Relaxed crystal structures

Zr6Nb30C24S (Cm), no spin, relaxed in r2SCAN:
{"group": "Cm", "cell": {"a": 13.871, "b": 9.523, "c": 12.829, "beta": 104.35}, "sites": [["Zr", "2a", 0, 0, 0], ["Zr", "4b", 0.0006, 0.3333, 0.0005], ["Zr", "2a", 0.0004, 0, 0.5021], ["Zr", "4b", 0.0013, 0.3326, 0.5021], ["Nb", "2a", 0.9711, 0, 0.2424], ["Nb", "4b", -0.0026, 0.3336, 0.2496], ["Nb", "2a", 0.0004, 0, 0.7513], ["Nb", "4b", 0.0008, 0.333, 0.7513], ["Nb", "2a", 0.3384, 0, 0.3441], ["Nb", "4b", 0.3321, 0.3352, 0.3395], ["Nb", "2a", 0.3334, 0, 0.8379], ["Nb", "4b", 0.3331, 0.3331, 0.8375], ["Nb", "2a", 0.67, 0, 0.1618], ["Nb", "4b", 0.6721, 0.3294, 0.1574], ["Nb", "2a", 0.6694, 0, 0.6653], ["Nb", "4b", 0.6684, 0.333, 0.6654], ["Nb", "2a", 0.3352, 0, 0.0744], ["Nb", "4b", 0.3339, 0.3325, 0.0737], ["Nb", "2a", 0.3376, 0, 0.5814], ["Nb", "4b", 0.3366, 0.3345, 0.5799], ["Nb", "2a", 0.6662, 0, 0.4272], ["Nb", "4b", 0.6687, 0.3313, 0.4324], ["Nb", "2a", 0.6655, 0, 0.9215], ["Nb", "4b", 0.6653, 0.3332, 0.9215], ["C", "2a", 0.1711, 0, 0.0414], ["C", "4b", 0.1704, 0.3374, 0.0405], ["C", "2a", 0.1723, 0, 0.5492], ["C", "4b", 0.1717, 0.3368, 0.5499], ["C", "2a", 0.8306, 0, 0.4587], ["C", "4b", 0.832, 0.3331, 0.4609], ["C", "2a", 0.8297, 0, 0.9541], ["C", "4b", 0.8301, 0.3343, 0.9537], ["C", "2a", 0.4993, 0, 0.3709], ["C", "4b", 0.4957, 0.3324, 0.3701], ["C", "2a", 0.4958, 0, 0.8688], ["C", "4b", 0.496, 0.3332, 0.8692], ["C", "2a", 0.5068, 0, 0.1327], ["C", "4b", 0.5045, 0.3325, 0.132], ["C", "2a", 0.5063, 0, 0.634], ["C", "4b", 0.5061, 0.3337, 0.6334], ["S", "2a", 0.1553, 0, 0.289]]}

ZrNb5C6 (C2/m), no spin, relaxed in r2SCAN:
{"group": "C2/m", "cell": {"a": 13.923, "b": 3.192, "c": 6.394, "beta": 103.3}, "sites": [["Zr", "2a", 0, 0, 0], ["Nb", "2c", 0, 0, 0.5], ["Nb", "4i", 0.3323, 0, 0.6623], ["Nb", "4i", 0.3326, 0, 0.17], ["C", "4i", 0.1697, 0, 0.0844], ["C", "4i", 0.4992, 0, 0.7427], ["C", "4i", 0.1663, 0, 0.5835]]}

ZrNb5C4N2 (C2/m), no spin, relaxed in r2SCAN:
{"group": "C2/m", "cell": {"a": 13.816, "b": 3.177, "c": 6.39, "beta": 103.29}, "sites": [["Zr", "2a", 0, 0, 0], ["Nb", "2c", 0, 0, 0.5], ["Nb", "4i", 0.3338, 0, 0.6802], ["Nb", "4i", 0.334, 0, 0.1551], ["C", "4i", 0.1693, 0, 0.0851], ["C", "4i", 0.4977, 0, 0.7402], ["N", "4i", 0.1659, 0, 0.5809]]}

ZrNb5C4 (C2/m), relaxed in LDA:
{"group": "C2/m", "cell": {"a": 13.608, "b": 3.126, "c": 6.305, "beta": 104.72}, "sites": [["Zr", "2a", 0, 0, 0], ["Nb", "2c", 0, 0, 0.5], ["Nb", "4i", 0.3302, 0, 0.6738], ["Nb", "4i", 0.3354, 0, 0.1534], ["C", "4i", 0.1709, 0, 0.0893], ["C", "4i", 0.4943, 0, 0.7363]]}
